Relaxed crystal structures

Ta2O6(NO) (P4mm), relaxed in r2SCAN+rVV10:
{"group": "P4mm", "cell": {"a": 5.611, "c": 3.939}, "sites": [["Ta", "2c", 0.5, 0, 0], ["N", "1a", 0, 0, 0.3034], ["O", "1a", 0, 0, 0.5809], ["O", "2c", 0.5, 0, 0.5143], ["O", "4d", 0.2513, 0.2513, 0.0223]]}

Ta2O6(NO) (C2/m), relaxed in r2SCAN+rVV10:
{"group": "C2/m", "cell": {"a": 12.942, "b": 7.405, "c": 12.963, "beta": 110.08}, "sites": [["Ta", "2a", 0, 0, 0], ["Ta", "2d", 0, 0.5, 0.5], ["Ta", "4e", 0.25, 0.25, 0], ["Ta", "4f", 0.25, 0.25, 0.5], ["Ta", "4i", 0.2467, 0, 0.2566], ["N", "4i", 0.171, 0, 0.6594], ["N", "4i", 0.4022, 0, 0.6946], ["O", "4i", 0.0813, 0, 0.6391], ["O", "4i", 0.0932, 0, 0.1559], ["O", "4i", 0.2074, 0, 0.5259], ["O", "4i", 0.2718, 0, 0.9587], ["O", "4i", 0.401, 0, 0.3481], ["O", "4i", 0.4798, 0, 0.763], ["O", "8j", 0.0944, 0.1883, 0.9704], ["O", "8j", 0.095, 0.3212, 0.4614], ["O", "8j", 0.2176, 0.3303, 0.8469], ["O", "8j", 0.2235, 0.1979, 0.3446]]}

Ta2O6(NO) (P-1), relaxed in r2SCAN+rVV10:
{"group": "P-1", "cell": {"a": 18.758, "b": 4.837, "c": 5.531, "alpha": 90.67, "beta": 85.88, "gamma": 81.76}, "sites": [["Ta", "2i", 0.0941, 0.1929, 0.1566], ["Ta", "2i", 0.0928, 0.6988, 0.6649], ["Ta", "2i", 0.2384, 0.1022, 0.4726], ["Ta", "2i", 0.244, 0.5948, 0.9661], ["O", "2i", 0.0003, 0.0974, 0.2502], ["O", "2i", 0.0721, 0.4011, 0.8888], ["O", "2i", 0.0728, 0.5135, 0.3918], ["O", "2i", 0.1381, -0.0101, 0.475], ["O", "2i", 0.1368, 0.8525, 0.9738], ["O", "2i", 0.1966, 0.3176, 0.1566], ["O", "2i", 0.1974, 0.4553, 0.655], ["O", "2i", 0.2626, 0.9009, 0.7374], ["O", "2i", 0.2657, 0.8024, 0.2315], ["O", "2i", 0.3333, 0.2438, 0.3821], ["O", "2i", 0.3332, 0.392, 0.884], ["N", "2i", 0.398, 0.0794, 0.3516], ["O", "2i", 0.4453, 0.1786, 0.2359], ["O", "2i", 0.4037, 0.8516, 0.4436], ["N", "2i", 0.4141, 0.524, 0.8792], ["O", "2i", 0.4539, 0.4039, 0.7441]]}

Ta2O6(NO) (P-1), relaxed in r2SCAN+rVV10:
{"group": "P-1", "cell": {"a": 37.199, "b": 4.84, "c": 5.516, "alpha": 90.37, "beta": 87.32, "gamma": 87.4}, "sites": [["Ta", "2i", 0.0467, 0.231, 0.1673], ["Ta", "2i", 0.0466, 0.7395, 0.6692], ["Ta", "2i", 0.1202, 0.2098, 0.4928], ["Ta", "2i", 0.1204, 0.7011, 0.9912], ["Ta", "2i", 0.2138, 0.6675, 0.826], ["Ta", "2i", 0.2133, 0.1731, 0.334], ["Ta", "2i", 0.2856, 0.6341, 0.1534], ["Ta", "2i", 0.289, 0.1286, 0.6479], ["O", "2i", 0.0001, 0.0975, 0.2491], ["O", "2i", 0.0364, 0.4301, 0.8949], ["O", "2i", 0.0363, 0.5448, 0.3955], ["O", "2i", 0.0684, 0.0482, 0.4885], ["O", "2i", 0.0686, 0.9035, 0.9883], ["O", "2i", 0.0984, 0.3926, 0.1719], ["O", "2i", 0.0984, 0.5373, 0.6721], ["O", "2i", 0.1305, 0.0105, 0.7652], ["O", "2i", 0.1306, 0.8956, 0.265], ["O", "2i", 0.167, 0.5378, 0.9105], ["O", "2i", 0.1668, 0.3423, 0.4105], ["O", "2i", 0.2028, 0.8681, 0.555], ["O", "2i", 0.2034, 0.9822, 0.058], ["O", "2i", 0.2357, 0.4846, 0.1484], ["O", "2i", 0.2351, 0.3455, 0.647], ["O", "2i", 0.2651, 0.8335, 0.834], ["O", "2i", 0.2655, 0.9727, 0.3339], ["O", "2i", 0.298, 0.4443, 0.4227], ["O", "2i", 0.2992, 0.345, 0.9166], ["O", "2i", 0.3326, 0.8186, 0.0753], ["O", "2i", 0.3341, 0.9667, 0.5776], ["N", "2i", 0.3651, 0.6834, 0.0614], ["O", "2i", 0.3897, 0.8136, 0.9731], ["O", "2i", 0.3673, 0.4496, 0.1382], ["N", "2i", 0.3739, 0.1421, 0.5978], ["O", "2i", 0.3956, 1.0363, 0.4823], ["N", "2i", 0.454, 0.6383, 0.2348], ["N", "2i", 0.4584, 0.4974, 0.9303], ["O", "2i", 0.4362, 0.5034, 0.3692], ["O", "2i", 0.443, 0.2911, 0.9053], ["O", "2i", 0.4694, 0.8455, 0.2553], ["O", "2i", 0.4763, 0.6361, 0.7993]]}

Ta2O6(NO) (P-1), relaxed in r2SCAN+rVV10:
{"group": "P-1", "cell": {"a": 18.684, "b": 4.957, "c": 5.44, "alpha": 90.42, "beta": 80.15, "gamma": 101.52}, "sites": [["Ta", "2i", 0.0755, 0.0573, 0.131], ["Ta", "2i", 0.075, 0.5509, 0.6294], ["Ta", "2i", 0.2708, 0.6902, 0.4755], ["Ta", "2i", 0.2716, 0.2062, -0.0401], ["O", "2i", 0.0322, 0.2004, 0.8268], ["O", "2i", 0.0316, 0.3468, 0.3269], ["O", "2i", 0.0954, 0.8776, 0.398], ["O", "2i", 0.0952, 0.7639, 0.8977], ["O", "2i", 0.1719, 0.4879, 0.5089], ["O", "2i", 0.1732, 0.2673, 0.0226], ["O", "2i", 0.2671, 0.9801, 0.2564], ["O", "2i", 0.2489, 0.8854, 0.7738], ["O", "2i", 0.3098, 0.4313, 0.6624], ["O", "2i", 0.3197, 0.5169, 0.165], ["O", "2i", 0.3847, 0.9284, 0.5084], ["O", "2i", 0.3869, 1.0971, 0.8812], ["N", "2i", 0.4112, 0.9459, 0.7105], ["O", "2i", 0.4607, 0.8279, 0.7355], ["N", "2i", 0.4018, 0.3971, 0.2719], ["O", "2i", 0.4509, 0.566, 0.2409]]}

Ta2O6(NO) (P-1), relaxed in r2SCAN+rVV10:
{"group": "P-1", "cell": {"a": 72.228, "b": 3.84, "c": 3.839, "alpha": 90.39, "beta": 91.86, "gamma": 89.33}, "sites": [["Ta", "2i", 0.0188, 0.2448, 0.012], ["Ta", "2i", 0.0713, 0.2286, 0.0416], ["Ta", "2i", 0.1089, 0.2213, 0.5638], ["Ta", "2i", 0.1615, 0.2059, 0.5942], ["Ta", "2i", 0.199, 0.6965, 0.6178], ["Ta", "2i", 0.2516, 0.6835, 0.6479], ["Ta", "2i", 0.2891, 0.6758, 0.1711], ["Ta", "2i", 0.3414, 0.6649, 0.207], ["O", "2i", 0.0115, 0.7478, 0.0071], ["O", "2i", 0.0184, 0.249, 0.5114], ["O", "2i", 0.0451, 0.2352, 0.0272], ["O", "2i", 0.0717, 0.7289, 0.0401], ["O", "2i", 0.0786, 0.2274, 0.5454], ["O", "2i", 0.1017, 0.2225, 0.0596], ["O", "2i", 0.1085, 0.721, 0.5644], ["O", "2i", 0.1352, 0.2148, 0.5788], ["O", "2i", 0.1618, 0.202, 0.0947], ["O", "2i", 0.1687, 0.7031, 0.5989], ["O", "2i", 0.1918, 0.1984, 0.6131], ["O", "2i", 0.1986, 0.6974, 0.1173], ["O", "2i", 0.2253, 0.6897, 0.6334], ["O", "2i", 0.2519, 0.1837, 0.6461], ["O", "2i", 0.2588, 0.6823, 0.1517], ["O", "2i", 0.2819, 0.6773, 0.6657], ["O", "2i", 0.2884, 0.1759, 0.1675], ["O", "2i", 0.3154, 0.6702, 0.1898], ["O", "2i", 0.3461, 0.6644, 0.7076], ["O", "2i", 0.3464, 0.1634, 0.2088], ["N", "2i", 0.4079, 0.6269, 0.9306], ["N", "2i", 0.3843, 0.4877, 0.9773], ["O", "2i", 0.4123, 0.8574, 0.1227], ["O", "2i", 0.3801, 0.2585, 0.7876], ["O", "2i", 0.4155, 0.4635, 0.7134], ["O", "2i", 0.3765, 0.6588, 0.1906], ["N", "2i", 0.4769, 0.0244, 0.1887], ["N", "2i", 0.4537, 0.1316, 0.0386], ["O", "2i", 0.4822, 0.2032, 0.4239], ["O", "2i", 0.4486, 0.9563, -0.2004], ["O", "2i", 0.4836, -0.2071, 0.0268], ["O", "2i", 0.4469, 0.36, 0.203]]}

Ta2O6(NO) (Pm), relaxed in r2SCAN+rVV10:
{"group": "Pm", "cell": {"a": 7.497, "b": 3.834, "c": 10.376, "beta": 80.03}, "sites": [["Ta", "1a", 0.9525, 0, 0.19], ["Ta", "1a", 0.4267, 0, 0.2577], ["Ta", "1a", 0.0144, 0, 0.815], ["Ta", "1a", 0.478, 0, 0.8877], ["O", "1a", -0.0319, 0, 0.0029], ["O", "1a", 0.4983, 0, 0.0701], ["O", "1a", 0.1952, 0, 0.1958], ["O", "1a", 0.683, 0, 0.2578], ["O", "1b", 0.9291, 0.5, 0.2022], ["O", "1b", 0.4088, 0.5, 0.2985], ["O", "1a", 0.2668, 0, 0.7932], ["O", "1a", 0.7203, 0, 0.8184], ["O", "1b", -0.0013, 0.5, 0.7904], ["O", "1b", 0.4395, 0.5, 0.9027], ["O", "1a", -0.0517, 0, 0.4098], ["O", "1a", 0.2281, 0, 0.453], ["N", "1a", 0.0596, 0, 0.487], ["O", "1a", -0.007, 0, 0.6052], ["N", "1b", 0.6876, 0.5, 0.0981], ["O", "1b", 0.7426, 0.5, 0.9936]]}

Ta2O6(NO) (P-1), relaxed in r2SCAN+rVV10:
{"group": "P-1", "cell": {"a": 36.801, "b": 4.864, "c": 5.483, "alpha": 90.03, "beta": 89.95, "gamma": 89.67}, "sites": [["Ta", "2i", 0.0371, 0.0026, 0.1735], ["Ta", "2i", 0.0371, 0.4939, 0.6734], ["Ta", "2i", 0.1312, 0.4906, 0.5377], ["Ta", "2i", 0.1312, -0.0013, 0.0376], ["Ta", "2i", 0.2056, 0.4947, 0.8834], ["Ta", "2i", 0.2054, 0.9877, 0.3834], ["Ta", "2i", 0.3007, 0.9625, 0.2993], ["Ta", "2i", 0.301, 0.5112, 0.8006], ["O", "2i", 0.0151, 0.1762, 0.8458], ["O", "2i", 0.0151, 0.3224, 0.3458], ["O", "2i", 0.0474, 0.806, 0.4514], ["O", "2i", 0.0475, 0.6898, 0.9513], ["O", "2i", 0.0842, 0.3453, 0.6056], ["O", "2i", 0.0842, 0.1475, 0.1057], ["O", "2i", 0.1209, 0.6869, 0.2598], ["O", "2i", 0.1208, 0.803, 0.7598], ["O", "2i", 0.1533, 0.3162, 0.8653], ["O", "2i", 0.1532, 0.1708, 0.3652], ["O", "2i", 0.1835, 0.6694, 0.5573], ["O", "2i", 0.1835, 0.8147, 0.0569], ["O", "2i", 0.216, 0.2981, 0.1617], ["O", "2i", 0.216, 0.1831, 0.6618], ["O", "2i", 0.2524, 0.8372, 0.3195], ["O", "2i", 0.2526, 0.6396, 0.8206], ["O", "2i", 0.298, 0.2059, 0.0261], ["O", "2i", 0.2974, 0.2656, 0.5268], ["O", "2i", 0.3232, 0.7682, 0.5781], ["O", "2i", 0.3228, 0.7023, 0.0774], ["O", "2i", 0.3676, 0.1327, 0.3037], ["O", "2i", 0.3679, 0.2682, 0.7891], ["N", "2i", 0.3852, -0.0203, 0.4283], ["N", "2i", 0.3825, 0.0552, 0.7447], ["O", "2i", 0.4483, 0.3433, 0.5933], ["O", "2i", 0.435, 0.3325, 1.0785], ["N", "2i", 0.4621, 0.5283, 0.6995], ["N", "2i", 0.4541, 0.516, 0.0204], ["O", "2i", 0.4041, 0.7888, 0.3863], ["O", "2i", 0.3971, 0.885, -0.1361], ["O", "2i", 0.4804, 0.7174, 0.6423], ["O", "2i", 0.4696, 0.6938, 0.1264]]}

Ta2O6(NO) (P-1), relaxed in r2SCAN+rVV10:
{"group": "P-1", "cell": {"a": 7.781, "b": 7.906, "c": 9.551, "alpha": 95.24, "beta": 109.84, "gamma": 111.82}, "sites": [["Ta", "2i", 0.1097, 0.2961, 0.1806], ["Ta", "2i", 0.1603, 0.0523, 0.436], ["Ta", "2i", 0.3245, 0.0776, 0.9556], ["Ta", "2i", 0.3628, 0.8155, 0.2047], ["N", "2i", 0.1617, 0.5355, 0.731], ["N", "2i", 0.3291, 0.5608, 0.6383], ["O", "2i", 0.0379, 0.1665, 0.5474], ["O", "2i", 0.0566, 0.617, 0.6844], ["O", "2i", 0.0702, 0.9586, 0.779], ["O", "2i", 0.165, 0.8012, 0.9877], ["O", "2i", 0.1787, 0.455, 0.8289], ["O", "2i", 0.2069, 0.5549, 0.1865], ["O", "2i", 0.2311, 0.2071, 0.0717], ["O", "2i", 0.2343, 0.9203, 0.2962], ["O", "2i", 0.265, 0.2956, 0.3785], ["O", "2i", 0.3126, 0.6522, 0.5482], ["O", "2i", 0.4026, 0.1102, 0.609], ["O", "2i", 0.4301, 0.4835, 0.6888], ["O", "2i", 0.4765, 0.9471, 0.8589], ["O", "2i", 0.4887, 0.2738, 0.9064]]}
